Relaxed point defects in CuKCO3 (Ibca)

Each is one defect in a periodic cell, named by the atoms that it adds and removes. Nearby atoms may have rearranged, and its site needn't be the most stable one. Unless it was free, the lattice is the bulk crystal's, which may come from another functional.

K in place of one O atom (C16Cu16K17O47, charge +1), relaxed in r2SCAN:
96
Lattice="-2.8146 -2.8882 9.8659 -11.2583 0 0 -5.6292 -11.5528 0" pbc="T T T"
Cu -12.635 -10.902 0.032
Cu -9.965 -6.487 0.001
Cu -7.128 -4.849 0.029
Cu -4.301 -3.514 0.018
Cu -1.41 -2.192 0.033
Cu -9.8 -0.971 0.045
Cu -4.19 -0.779 0.026
Cu -15.704 -10.043 0.143
Cu -12.54 -7.94 0.086
Cu -2.879 -5.773 0.061
Cu -9.76 -3.594 0.087
Cu -7.004 -2.168 0.064
K -5.357 -7.394 0.567
O -7.757 -7.98 1.557
O -6.556 -10.982 1.653
C -5.484 -10.21 1.722
O -10.427 -9.382 1.733
O -6.4 -5.114 1.723
O -12.081 -10.946 1.784
O -13.114 -8.009 1.841
O -9.383 -6.422 1.762
O -3.371 -6.317 1.779
O -11.904 -5.022 1.79
O -4.744 -3.551 1.8
O -7.488 -2.285 1.839
O -1.921 -2.244 1.802
O -9.219 -0.814 1.792
O -3.62 -0.719 1.78
O -10.217 -3.514 1.881
C -8.5 -7.217 2.291
C -11.248 -10.148 2.384
C -13.935 -7.205 2.443
C -5.57 -4.355 2.39
C -8.363 -1.537 2.443
C -2.763 -1.464 2.413
C -11.097 -4.276 2.469
O -5.258 -9.693 2.863
K -8.372 -10.082 3.449
K -14.022 -10.181 3.52
K -5.56 -1.459 3.549
K -11.195 -7.214 3.608
O -8.373 -7.233 3.567
K -8.346 -4.383 3.616
K -2.709 -4.295 3.582
K -11.211 -1.387 3.577
O -11.233 -10.117 3.657
O -14.084 -7.283 3.702
K -5.646 -7.186 3.704
O -5.562 -4.419 3.663
O -11.157 -4.274 3.744
O -8.371 -1.503 3.718
O -2.752 -1.434 3.69
O -8.552 -10.148 6.134
O -11.374 -13.019 6.158
O -14.221 -10.105 6.222
O -11.359 -7.203 6.245
K -14.165 -13.033 6.348
K -11.375 -10.089 6.257
K -8.548 -7.258 6.341
O -5.623 -7.275 6.304
K -14.129 -7.24 6.336
O -14.115 -4.382 6.255
O -8.462 -4.371 6.256
K -5.66 -4.353 6.337
K -8.496 -12.993 6.405
O -16.978 -12.933 6.353
K -11.286 -4.315 6.392
K -17.06 -10.166 6.539
C -11.358 -13.043 7.425
C -8.64 -10.093 7.424
C -14.175 -10.109 7.495
C -11.36 -7.198 7.522
C -14.115 -4.416 7.53
C -8.464 -4.361 7.532
C -16.938 -13.039 7.628
C -5.734 -7.232 7.565
O -10.55 -13.845 8.038
O -9.51 -10.896 8.005
O -12.169 -12.238 8.075
O -13.341 -9.304 8.099
O -7.885 -9.307 8.092
O -12.218 -6.441 8.141
O -6.581 -6.439 8.116
O -3.73 -5.182 8.129
O -16.04 -13.822 8.154
O -14.961 -10.901 8.155
O -10.516 -7.944 8.156
O -9.32 -5.112 8.157
O -13.266 -3.689 8.184
O -7.614 -3.598 8.15
O -16.223 -8.042 8.285
O -17.781 -12.377 8.36
Cu -10.726 -11.003 9.51
Cu -10.107 -13.894 9.82
Cu -12.769 -12.403 9.826
Cu -14.811 -7.668 9.76

K in place of one O atom (C16Cu16K17O47, charge -1), loosely relaxed in r2SCAN:
96
Lattice="-2.8146 -2.8882 9.8659 -11.2583 0 0 -5.6292 -11.5528 0" pbc="T T T"
Cu -9.903 -9.44 0.016
Cu -12.76 -7.981 0.013
Cu -12.684 -5.002 0.012
Cu -7.103 -4.992 0.04
Cu -9.907 -3.651 0.034
Cu -4.249 -3.641 0.036
Cu -6.932 -2.136 0.006
Cu -1.41 -2.114 0.04
Cu -4.229 -0.746 0.021
Cu -9.674 -0.46 0.023
Cu -10.118 -6.386 0.073
Cu -7.15 -10.907 0.171
K -5.521 -8.184 0.655
O -7.923 -7.846 1.556
O -11.993 -11.05 1.711
O -10.473 -9.364 1.77
O -3.659 -6.465 1.777
O -6.475 -5.187 1.764
O -12.187 -5.065 1.782
O -10.441 -3.608 1.794
O -4.795 -3.644 1.795
O -7.485 -2.315 1.757
O -2.029 -2.267 1.77
O -9.249 -0.879 1.805
O -3.703 -0.724 1.793
O -6.626 -10.922 1.93
O -13.092 -7.812 1.88
O -9.595 -6.372 1.861
C -8.674 -7.159 2.341
C -11.28 -10.199 2.361
C -14.052 -7.174 2.448
C -11.3 -4.359 2.412
C -5.641 -4.416 2.401
C -8.357 -1.578 2.395
C -2.858 -1.496 2.406
C -5.833 -10.035 2.582
K -14.206 -10.174 3.271
K -11.254 -1.472 3.418
O -11.347 -10.162 3.645
K -8.555 -10.13 3.588
K -5.739 -7.28 3.638
O -8.527 -7.227 3.614
K -8.473 -4.355 3.557
K -2.832 -4.348 3.599
K -5.611 -1.496 3.578
K -11.322 -7.278 3.665
O -14.186 -7.241 3.725
O -11.286 -4.397 3.686
O -5.652 -4.427 3.679
O -8.313 -1.579 3.678
O -2.864 -1.518 3.683
O -5.768 -10.299 3.84
O -16.67 -13.276 5.928
O -14.045 -10.077 6.208
K -11.295 -10.073 6.248
O -8.473 -9.993 6.249
O -5.65 -7.152 6.236
O -8.341 -4.369 6.203
K -13.917 -12.957 6.275
O -11.133 -12.968 6.29
O -11.295 -7.209 6.252
K -8.47 -7.192 6.346
O -14.045 -4.347 6.254
K -8.327 -12.988 6.374
K -16.872 -10.1 6.386
K -14.097 -7.2 6.357
K -11.216 -4.375 6.353
K -5.556 -4.289 6.355
C -16.657 -13.105 7.201
C -14.061 -10.079 7.488
C -8.504 -10.005 7.532
C -11.295 -7.201 7.531
C -5.66 -7.175 7.51
C -14.026 -4.312 7.539
C -8.361 -4.339 7.48
C -11.162 -12.965 7.566
O -17.462 -12.267 7.735
O -15.795 -13.825 7.885
O -14.863 -10.865 8.119
O -9.412 -10.721 8.13
O -13.243 -9.27 8.115
O -16.075 -7.963 8.119
O -10.427 -7.944 8.145
O -6.503 -6.429 8.145
O -9.216 -5.091 8.106
O -13.176 -3.553 8.131
O -7.507 -3.582 8.099
O -10.356 -13.729 8.222
O -12.021 -12.17 8.16
O -7.624 -9.309 8.188
O -12.143 -6.446 8.151
O -3.632 -5.063 8.168
Cu -10.846 -10.523 9.486
Cu -6.445 -9.157 9.734
Cu -15.421 -13.783 9.773
Cu -17.401 -12.552 9.815

K in place of one O atom (C16Cu16K17O47, charge -2, atomic moments summing to 0.7 μB), loosely relaxed in r2SCAN:
96
Lattice="-2.8146 -2.8882 9.8659 -11.2583 0 0 -5.6292 -11.5528 0" pbc="T T T"
Cu -12.681 -5.104 0.028
Cu -6.815 -2.226 -0.001
Cu -4.196 -0.78 0.032
Cu -15.338 -11.126 0.141
Cu -12.612 -7.846 0.05
Cu -10.104 -6.407 0.072
Cu -7.084 -5.022 0.07
Cu -9.939 -3.735 0.078
Cu -4.187 -3.679 0.078
Cu -1.55 -2.145 0.066
Cu -7.119 -10.851 0.168
K -5.536 -8.094 0.754
O -9.255 -1.049 1.462
O -12.118 -10.945 1.629
O -7.944 -7.889 1.628
O -7.419 -2.341 1.729
O -10.471 -9.389 1.764
O -6.46 -5.213 1.801
O -12.228 -5.119 1.834
O -10.479 -3.673 1.834
O -4.755 -3.697 1.834
O -2.079 -2.279 1.827
O -3.749 -0.739 1.828
O -3.658 -6.548 1.862
O -9.613 -6.402 1.88
O -6.673 -10.867 1.955
O -13.104 -7.926 1.964
C -8.383 -1.58 2.213
C -11.335 -10.193 2.317
C -8.699 -7.177 2.387
C -5.627 -4.44 2.434
C -14.057 -7.252 2.522
C -11.331 -4.43 2.461
C -2.909 -1.506 2.457
C -5.823 -10.044 2.615
K -14.234 -10.187 3.26
K -11.223 -1.453 3.281
O -8.411 -1.453 3.499
O -11.379 -10.225 3.605
K -8.583 -10.156 3.643
K -8.503 -4.31 3.571
K -5.672 -1.492 3.55
K -11.335 -7.305 3.708
K -5.738 -7.258 3.675
O -8.558 -7.219 3.663
O -11.298 -4.479 3.735
O -5.664 -4.422 3.714
K -2.828 -4.385 3.664
O -2.919 -1.516 3.734
O -14.16 -7.302 3.812
O -5.803 -10.301 3.878
O -10.822 -2.056 5.705
K -13.854 -12.968 6.159
O -13.993 -10.075 6.189
K -11.27 -10.08 6.221
O -5.661 -7.072 6.235
O -8.291 -4.356 6.202
O -11.131 -12.995 6.271
O -11.305 -7.236 6.298
O -8.45 -9.978 6.355
K -16.815 -9.876 6.433
K -14.057 -7.16 6.393
K -8.468 -7.196 6.415
O -14.037 -4.324 6.351
K -5.534 -4.275 6.364
K -8.341 -13.017 6.464
K -11.277 -4.47 6.471
C -16.509 -13.206 6.917
O -17.272 -12.221 7.221
C -13.952 -10.117 7.474
C -5.613 -7.095 7.517
C -8.323 -4.333 7.477
C -11.178 -12.983 7.552
C -8.611 -9.999 7.634
C -11.307 -7.238 7.58
C -14.071 -4.29 7.65
O -15.761 -13.816 7.8
O -12.056 -12.202 8.124
O -14.656 -10.964 8.128
O -9.522 -10.806 8.124
O -13.165 -9.266 8.093
O -15.955 -7.806 8.084
O -9.171 -5.103 8.089
O -7.484 -3.572 8.113
O -10.372 -13.732 8.222
O -10.443 -7.981 8.184
O -12.145 -6.478 8.208
O -6.501 -6.423 8.175
O -3.732 -5.049 8.21
O -13.26 -3.577 8.311
O -7.9 -9.25 8.405
Cu -17.391 -11.98 9.22
Cu -10.862 -10.67 9.557
Cu -6.216 -9.471 9.622
Cu -15.658 -13.574 9.722
Cu -12.775 -12.321 9.848

Cu in place of one O atom (C16Cu17K16O47, charge +1), loosely relaxed in r2SCAN:
96
Lattice="-2.8146 -2.8882 9.8659 -11.2583 0 0 -5.6292 -11.5528 0" pbc="T T T"
Cu -12.569 -10.875 0.005
Cu -12.649 -7.877 0.015
Cu -7.009 -4.999 0.021
Cu -9.869 -3.724 0.021
Cu -7.003 -2.155 0.025
Cu -1.411 -2.166 0.021
Cu -9.804 -0.985 0.009
Cu -4.178 -0.765 0.013
Cu -12.698 -5.036 0.064
Cu -4.192 -3.652 0.052
Cu -15.653 -10.047 0.164
Cu -5.182 -8.187 1.177
O -6.54 -10.859 1.631
O -10.346 -9.337 1.727
O -7.595 -7.896 1.723
O -12.036 -10.869 1.764
O -13.238 -7.928 1.768
O -3.889 -6.658 1.764
O -9.343 -6.441 1.762
O -12.15 -5.089 1.817
O -6.474 -5.074 1.789
O -10.418 -3.605 1.774
O -4.738 -3.592 1.802
O -7.521 -2.24 1.792
O -1.928 -2.21 1.79
O -9.273 -0.788 1.759
O -3.625 -0.686 1.772
C -5.513 -10.076 1.866
C -11.185 -10.092 2.366
C -14.144 -7.269 2.401
C -8.467 -7.172 2.373
C -11.279 -4.332 2.418
C -5.618 -4.324 2.416
C -8.394 -1.5 2.401
C -2.77 -1.433 2.402
O -5.255 -9.843 3.1
K -13.94 -10.166 3.544
K -8.359 -10.069 3.491
K -5.575 -1.422 3.523
O -11.182 -10.067 3.643
K -11.272 -7.203 3.558
O -8.453 -7.195 3.649
K -8.456 -4.316 3.569
K -2.806 -4.294 3.596
K -11.224 -1.396 3.568
O -14.14 -7.207 3.666
O -11.268 -4.311 3.694
O -5.629 -4.315 3.694
O -8.4 -1.464 3.677
O -2.757 -1.403 3.68
K -5.743 -7.057 3.78
O -11.285 -12.949 6.149
O -14.096 -10.125 6.211
O -8.404 -10.143 6.165
O -11.265 -7.239 6.236
O -14.081 -4.383 6.235
O -8.431 -4.348 6.237
O -16.919 -12.947 6.321
K -16.867 -10.144 6.325
K -11.26 -10.096 6.298
O -5.633 -7.265 6.28
K -14.089 -13.02 6.357
K -8.437 -13.015 6.375
K -14.085 -7.257 6.372
K -8.47 -7.2 6.359
K -11.246 -4.354 6.365
K -5.633 -4.338 6.366
C -11.285 -12.991 7.422
C -8.438 -10.086 7.442
C -14.077 -10.124 7.49
C -11.264 -7.242 7.514
C -14.079 -4.407 7.511
C -8.427 -4.348 7.516
C -16.895 -13.063 7.599
C -5.643 -7.255 7.555
O -10.469 -13.808 8.014
O -7.584 -9.308 8.039
O -15.979 -13.824 8.131
O -12.098 -12.216 8.075
O -14.924 -10.876 8.126
O -9.325 -10.798 8.067
O -13.216 -9.367 8.099
O -10.393 -7.98 8.134
O -12.134 -6.507 8.137
O -9.271 -5.116 8.136
O -3.692 -5.147 8.126
O -13.2 -3.688 8.143
O -7.579 -3.585 8.134
O -16.075 -8.035 8.182
O -6.48 -6.475 8.162
O -17.771 -12.442 8.321
Cu -10.044 -13.822 9.792
Cu -12.612 -12.318 9.838
Cu -10.01 -10.673 9.773
Cu -7.009 -9.265 9.79
Cu -12.7 -9.421 9.864

Cu in place of one O atom (C16Cu17K16O47, charge -1), relaxed in r2SCAN:
96
Lattice="-2.8146 -2.8882 9.8659 -11.2583 0 0 -5.6292 -11.5528 0" pbc="T T T"
Cu -9.826 -9.421 0.031
Cu -12.777 -7.881 0.036
Cu -9.874 -6.49 0.03
Cu -12.659 -5.014 0.028
Cu -9.854 -3.742 0.033
Cu -1.439 -2.058 0.049
Cu -4.222 -0.755 0.015
Cu -6.971 -7.934 0.083
Cu -4.299 -6.996 0.125
Cu -7.017 -5.029 0.061
Cu -4.24 -3.59 0.061
Cu -7.142 -10.83 0.169
Cu -4.918 -9.286 1.101
O -12.215 -10.783 1.641
O -7.556 -2.15 1.712
O -9.24 -0.608 1.729
O -10.459 -9.339 1.761
O -7.667 -7.939 1.809
O -9.359 -6.417 1.8
O -12.144 -5.107 1.786
O -6.496 -5.079 1.826
O -10.437 -3.603 1.773
O -4.783 -3.577 1.822
O -2.065 -2.221 1.777
O -3.766 -0.706 1.801
O -13.164 -7.888 1.872
O -3.659 -6.444 1.854
O -6.795 -10.943 1.99
C -11.363 -10.09 2.32
C -8.401 -1.374 2.331
C -8.505 -7.171 2.424
C -11.273 -4.373 2.405
C -5.638 -4.326 2.442
C -2.906 -1.462 2.415
C -5.893 -10.099 2.489
C -14.057 -7.177 2.486
K -11.254 -1.441 3.343
K -14.191 -10.096 3.494
O -11.399 -10.137 3.604
K -8.62 -10.08 3.638
K -11.269 -7.238 3.599
K -5.686 -7.198 3.581
K -8.474 -4.252 3.562
K -2.811 -4.324 3.591
O -8.397 -1.399 3.615
K -5.663 -1.438 3.565
O -8.503 -7.158 3.706
O -11.25 -4.399 3.679
O -5.64 -4.319 3.722
O -2.904 -1.48 3.691
O -5.79 -10.108 3.764
O -14.085 -7.209 3.772
O -10.823 -2.001 5.772
O -14.071 -10.1 6.237
O -8.322 -4.377 6.204
K -13.867 -12.993 6.254
O -11.145 -12.989 6.279
K -11.281 -10.122 6.337
O -8.489 -10.043 6.261
O -11.244 -7.295 6.263
O -5.622 -7.127 6.262
O -14.019 -4.347 6.261
K -8.402 -12.995 6.351
K -16.877 -9.913 6.367
K -14.059 -7.189 6.412
K -8.423 -7.217 6.389
K -11.222 -4.513 6.355
K -5.537 -4.307 6.386
C -16.566 -13.211 6.988
O -17.36 -12.256 7.315
C -14.069 -10.092 7.52
C -8.499 -10.082 7.544
C -11.233 -7.274 7.544
C -5.626 -7.153 7.543
C -14.003 -4.258 7.544
C -8.353 -4.342 7.478
C -11.181 -12.983 7.562
O -15.846 -13.842 7.882
O -12.062 -12.23 8.148
O -9.364 -10.857 8.129
O -13.2 -9.336 8.125
O -16.028 -7.919 8.144
O -9.202 -5.104 8.103
O -7.519 -3.567 8.103
O -13.166 -3.453 8.097
O -10.348 -13.728 8.213
O -14.92 -10.827 8.156
O -7.657 -9.363 8.213
O -10.373 -8.012 8.168
O -12.076 -6.503 8.16
O -6.484 -6.418 8.174
O -14.84 -5.007 8.205
Cu -17.657 -12.087 9.204
Cu -15.608 -13.564 9.718
Cu -12.578 -2.991 9.845
Cu -9.751 -4.995 9.853

Cu in place of one O atom (C16Cu17K16O47, charge -3), relaxed in r2SCAN:
96
Lattice="-2.8146 -2.8882 9.8659 -11.2583 0 0 -5.6292 -11.5528 0" pbc="T T T"
Cu -13.231 -10.478 0.014
Cu -9.853 -9.353 0.042
Cu -12.942 -7.85 0.02
Cu -9.992 -6.461 0.041
Cu -6.818 -5.138 0.034
Cu -6.72 -2.308 0.019
Cu -15.496 -11.298 0.092
Cu -6.545 -7.935 0.122
Cu -12.738 -5.036 0.088
Cu -9.885 -3.747 0.098
Cu -4.237 -3.596 0.084
Cu -1.529 -2.138 0.076
Cu -4.199 -0.776 0.052
Cu -7.045 -10.752 0.153
Cu -4.355 -6.995 0.219
Cu -4.785 -9.238 1.159
O -9.221 -1.296 1.343
O -12.115 -10.875 1.617
O -7.854 -8.012 1.671
O -10.483 -9.309 1.772
O -9.424 -6.385 1.796
O -6.388 -5.104 1.848
O -7.277 -2.342 1.775
O -2.038 -2.239 1.843
O -3.715 -0.706 1.834
O -13.206 -7.865 1.9
O -12.183 -5.138 1.85
O -10.445 -3.686 1.851
O -4.693 -3.588 1.878
O -6.713 -10.924 1.971
O -3.512 -6.225 1.954
C -8.328 -1.645 2.168
C -11.343 -10.129 2.314
C -8.566 -7.206 2.35
C -5.756 -10.119 2.469
C -14.03 -7.088 2.545
C -11.282 -4.451 2.474
C -5.562 -4.335 2.48
C -2.87 -1.462 2.466
K -11.157 -1.43 3.265
K -14.138 -10.136 3.422
O -8.402 -1.409 3.442
K -8.567 -10.05 3.533
K -5.693 -7.233 3.494
O -11.383 -10.164 3.608
K -11.269 -7.304 3.621
O -8.48 -7.171 3.643
K -8.436 -4.33 3.551
K -5.634 -1.401 3.596
O -11.238 -4.51 3.75
K -2.768 -4.288 3.707
O -2.873 -1.461 3.741
O -5.678 -10.144 3.757
O -14.083 -7.214 3.833
O -5.602 -4.313 3.763
O -10.849 -1.989 5.719
O -8.503 -9.97 6.09
K -13.892 -12.976 6.185
O -14.092 -10.119 6.225
O -8.315 -4.299 6.21
O -11.19 -12.977 6.284
K -11.303 -10.089 6.329
K -16.918 -9.871 6.339
O -11.276 -7.253 6.306
K -8.45 -7.158 6.326
O -5.627 -7.1 6.274
O -14.056 -4.36 6.334
K -8.438 -12.988 6.409
K -14.079 -7.189 6.447
K -5.557 -4.281 6.397
K -11.261 -4.463 6.466
C -16.573 -13.17 6.944
O -17.399 -12.215 7.223
C -8.524 -9.957 7.391
C -14.12 -10.089 7.513
C -8.341 -4.308 7.488
C -11.215 -12.948 7.572
C -11.244 -7.259 7.593
C -5.654 -7.137 7.557
C -14.076 -4.328 7.629
O -15.843 -13.741 7.844
O -9.355 -10.756 7.984
O -7.736 -9.159 8.021
O -14.987 -10.792 8.147
O -13.252 -9.325 8.116
O -9.179 -5.099 8.083
O -7.512 -3.552 8.138
O -10.365 -13.674 8.22
O -12.101 -12.201 8.151
O -10.368 -7.998 8.181
O -16.072 -7.906 8.175
O -12.088 -6.507 8.23
O -6.517 -6.4 8.177
O -3.736 -5.07 8.209
O -13.238 -3.629 8.272
Cu -17.833 -11.953 9.081

Cu in place of one O atom (C16Cu17K16O47, charge -2, atomic moments summing to 0.7 μB), loosely relaxed in r2SCAN:
96
Lattice="-2.8146 -2.8882 9.8659 -11.2583 0 0 -5.6292 -11.5528 0" pbc="T T T"
Cu -9.872 -9.372 0.026
Cu -12.78 -7.844 0.024
Cu -9.954 -6.489 0.039
Cu -6.734 -2.284 0.014
Cu -4.198 -0.773 0.043
Cu -15.41 -11.258 0.102
Cu -6.803 -7.914 0.108
Cu -4.42 -6.948 0.143
Cu -6.935 -5.073 0.068
Cu -12.711 -5.022 0.076
Cu -9.88 -3.756 0.086
Cu -4.233 -3.601 0.083
Cu -1.522 -2.117 0.072
Cu -7.121 -10.782 0.167
Cu -4.895 -9.198 1.122
O -9.207 -1.176 1.354
O -12.194 -10.812 1.62
O -10.472 -9.335 1.77
O -7.763 -7.975 1.774
O -9.412 -6.413 1.808
O -12.186 -5.134 1.837
O -10.444 -3.678 1.834
O -7.307 -2.307 1.767
O -2.063 -2.247 1.83
O -3.747 -0.717 1.835
O -13.182 -7.88 1.862
O -3.588 -6.336 1.865
O -6.436 -5.105 1.85
O -4.721 -3.605 1.866
O -6.772 -10.93 1.98
C -8.332 -1.589 2.176
C -11.367 -10.112 2.313
C -8.556 -7.19 2.408
C -5.841 -10.096 2.463
C -14.049 -7.135 2.483
C -11.289 -4.436 2.46
C -5.591 -4.344 2.474
C -2.895 -1.473 2.46
K -11.181 -1.435 3.261
K -14.177 -10.134 3.411
K -5.696 -7.213 3.541
O -8.421 -1.39 3.451
O -11.403 -10.162 3.602
K -8.6 -10.082 3.597
K -11.291 -7.285 3.626
K -8.455 -4.295 3.565
K -5.644 -1.418 3.605
O -5.727 -10.122 3.745
O -8.522 -7.162 3.696
O -11.252 -4.484 3.734
K -2.789 -4.317 3.676
O -2.892 -1.474 3.736
O -14.096 -7.22 3.772
O -5.618 -4.329 3.755
O -10.867 -1.963 5.725
K -13.886 -12.981 6.169
O -14.063 -10.097 6.21
O -8.497 -9.993 6.183
O -8.307 -4.314 6.205
O -11.169 -12.974 6.28
K -11.283 -10.102 6.33
K -16.885 -9.87 6.331
O -11.263 -7.265 6.302
O -5.614 -7.106 6.275
O -14.028 -4.355 6.335
K -8.4 -13.011 6.419
K -14.062 -7.174 6.426
K -8.435 -7.186 6.364
K -11.249 -4.468 6.445
K -5.535 -4.284 6.396
C -16.572 -13.156 6.946
O -17.359 -12.19 7.266
C -14.079 -10.08 7.496
C -8.51 -10.018 7.472
C -8.327 -4.319 7.482
C -11.214 -12.955 7.565
C -11.242 -7.264 7.585
C -5.631 -7.14 7.558
C -14.049 -4.3 7.631
O -15.833 -13.769 7.827
O -12.108 -12.21 8.135
O -14.946 -10.795 8.126
O -9.36 -10.803 8.06
O -13.211 -9.328 8.109
O -7.687 -9.266 8.128
O -9.163 -5.11 8.083
O -7.498 -3.557 8.126
O -10.373 -13.684 8.222
O -10.367 -8.002 8.186
O -16.037 -7.906 8.165
O -12.088 -6.512 8.216
O -6.498 -6.412 8.183
O -3.691 -5.055 8.219
O -13.23 -3.561 8.26
Cu -17.694 -11.957 9.144
Cu -15.77 -13.464 9.731

C in place of one O atom (C17Cu16K16O47, charge -2), relaxed in r2SCAN:
96
Lattice="-2.8146 -2.8882 9.8659 -11.2583 0 0 -5.6292 -11.5528 0" pbc="T T T"
Cu -6.864 -2.208 0.008
Cu -4.113 -0.724 0.025
Cu -1.357 -1.914 0.057
Cu -6.334 -8.43 0.207
Cu -10.509 -0.189 0.209
C -5.61 -10.081 1.084
O -12.079 -10.901 1.706
O -10.46 -9.31 1.724
O -7.742 -7.809 1.671
O -6.448 -4.986 1.748
O -10.461 -3.695 1.746
O -9.17 -0.887 1.659
O -13.302 -8.016 1.763
O -3.713 -6.471 1.77
O -9.512 -6.401 1.753
O -12.216 -5.142 1.76
O -4.698 -3.532 1.767
O -7.398 -2.288 1.765
O -1.943 -2.176 1.811
O -3.603 -0.626 1.815
C -11.279 -10.103 2.338
C -8.578 -7.125 2.328
C -8.333 -1.556 2.326
C -14.118 -7.218 2.397
C -11.312 -4.445 2.372
C -5.597 -4.237 2.376
C -2.792 -1.431 2.449
C -5.662 -10.114 2.541
O -6.346 -11.013 3.165
O -5.029 -9.252 3.266
K -14.03 -10.252 3.422
K -8.555 -9.948 3.508
K -11.334 -7.266 3.538
K -5.783 -6.942 3.516
K -8.453 -4.335 3.514
K -11.124 -1.735 3.515
K -5.581 -1.396 3.536
O -11.296 -10.102 3.621
O -8.559 -7.102 3.627
K -2.819 -4.324 3.575
O -8.352 -1.558 3.624
O -14.052 -7.154 3.67
O -11.278 -4.475 3.653
O -5.629 -4.211 3.657
O -2.866 -1.511 3.72
K -16.953 -10.125 5.993
O -16.841 -13.078 6.136
O -11.294 -12.906 6.164
O -14.12 -10.142 6.162
O -8.526 -10.039 6.203
O -11.278 -7.229 6.213
O -5.654 -7.193 6.186
O -14.022 -4.368 6.242
O -8.385 -4.296 6.205
K -14.066 -12.992 6.261
K -14.115 -7.234 6.312
K -8.46 -7.204 6.319
K -5.578 -4.306 6.343
K -11.29 -10.099 6.377
K -11.245 -4.348 6.374
K -8.43 -12.968 6.45
C -16.797 -12.99 7.417
C -11.346 -12.978 7.446
C -14.169 -10.119 7.442
C -8.47 -10.047 7.495
C -11.278 -7.227 7.495
C -5.652 -7.211 7.467
C -14.022 -4.364 7.535
C -8.383 -4.319 7.487
O -15.96 -13.764 8.049
O -17.563 -12.153 8.02
O -10.585 -13.813 8.059
O -12.188 -12.203 8.067
O -15.049 -10.843 8.051
O -13.322 -9.361 8.074
O -7.521 -9.353 8.062
O -16.058 -7.969 8.078
O -10.397 -7.947 8.116
O -12.156 -6.505 8.114
O -6.502 -6.456 8.092
O -9.238 -5.09 8.087
O -3.68 -5.074 8.139
O -7.536 -3.579 8.127
O -9.334 -10.711 8.171
O -13.144 -3.689 8.178
Cu -15.487 -13.661 9.827
Cu -9.826 -13.638 9.809
Cu -18.269 -12.316 9.804
Cu -12.69 -12.299 9.84
Cu -15.646 -10.827 9.822
Cu -7.057 -9.583 9.859
Cu -12.878 -9.379 9.863
Cu -15.55 -7.957 9.854
Cu -9.801 -7.81 9.855
Cu -12.746 -6.655 9.852
Cu -7.007 -6.509 9.863

C in place of one O atom (C17Cu16K16O47, charge -1, atomic moments summing to 0.8 μB), loosely relaxed in r2SCAN:
96
Lattice="-2.8146 -2.8882 9.8659 -11.2583 0 0 -5.6292 -11.5528 0" pbc="T T T"
Cu -1.383 -1.982 0.041
Cu -4.152 -0.721 0.007
Cu -6.457 -8.38 0.225
Cu -10.43 -0.242 0.227
C -5.61 -10.091 1.027
O -12.092 -10.886 1.73
O -10.444 -9.321 1.737
O -7.615 -7.866 1.743
O -9.392 -6.45 1.731
O -6.459 -4.963 1.749
O -10.442 -3.715 1.748
O -7.519 -2.227 1.728
O -9.285 -0.795 1.732
O -13.304 -8.023 1.755
O -3.722 -6.482 1.767
O -12.193 -5.17 1.753
O -4.716 -3.495 1.758
O -1.94 -2.174 1.794
O -3.603 -0.623 1.784
C -8.419 -1.504 2.341
C -11.271 -10.103 2.357
C -14.115 -7.226 2.392
C -8.488 -7.164 2.35
C -11.295 -4.469 2.37
C -5.609 -4.206 2.371
C -2.798 -1.426 2.422
C -5.645 -10.11 2.497
O -6.281 -11.036 3.109
O -5.047 -9.209 3.182
K -14.018 -10.206 3.499
K -8.534 -9.998 3.525
K -11.295 -7.277 3.53
K -8.451 -4.335 3.511
K -5.613 -1.388 3.52
O -11.277 -10.104 3.637
O -8.51 -7.131 3.643
K -5.737 -6.901 3.586
O -11.264 -4.504 3.649
K -2.817 -4.328 3.553
K -11.164 -1.771 3.567
O -8.399 -1.534 3.632
O -14.045 -7.155 3.662
O -5.636 -4.177 3.65
O -2.872 -1.501 3.691
K -16.926 -10.116 5.996
O -16.853 -13.074 6.161
O -11.295 -12.927 6.173
O -14.107 -10.12 6.173
O -8.493 -10.059 6.2
O -11.273 -7.233 6.217
O -5.648 -7.198 6.2
O -14.047 -4.36 6.232
O -8.413 -4.316 6.197
K -14.073 -12.996 6.28
K -14.098 -7.218 6.329
K -8.46 -7.225 6.334
K -5.609 -4.317 6.334
K -8.44 -12.98 6.39
K -11.267 -10.108 6.377
K -11.268 -4.36 6.378
C -16.809 -12.98 7.437
C -11.349 -12.998 7.451
C -14.146 -10.106 7.453
C -8.441 -10.095 7.486
C -11.273 -7.23 7.496
C -5.646 -7.212 7.479
C -14.061 -4.325 7.518
C -8.411 -4.329 7.477
O -17.568 -12.126 8.029
O -15.981 -13.756 8.076
O -10.593 -13.844 8.064
O -12.182 -12.22 8.078
O -15.026 -10.835 8.059
O -9.279 -10.819 8.142
O -13.296 -9.353 8.085
O -7.527 -9.376 8.076
O -16.052 -7.968 8.091
O -10.403 -7.963 8.121
O -12.141 -6.493 8.119
O -6.499 -6.453 8.098
O -9.259 -5.1 8.086
O -3.691 -5.058 8.133
O -7.566 -3.578 8.109
O -13.217 -3.59 8.151
Cu -15.433 -13.663 9.832
Cu -9.808 -13.658 9.779
Cu -18.325 -12.298 9.761
Cu -12.744 -12.302 9.835
Cu -15.611 -10.8 9.829
Cu -7.056 -9.544 9.862
Cu -12.794 -9.423 9.858
Cu -15.544 -7.961 9.859
Cu -9.834 -7.789 9.864
Cu -12.71 -6.678 9.861
Cu -7.013 -6.468 9.861
Cu -9.76 -5.037 9.856
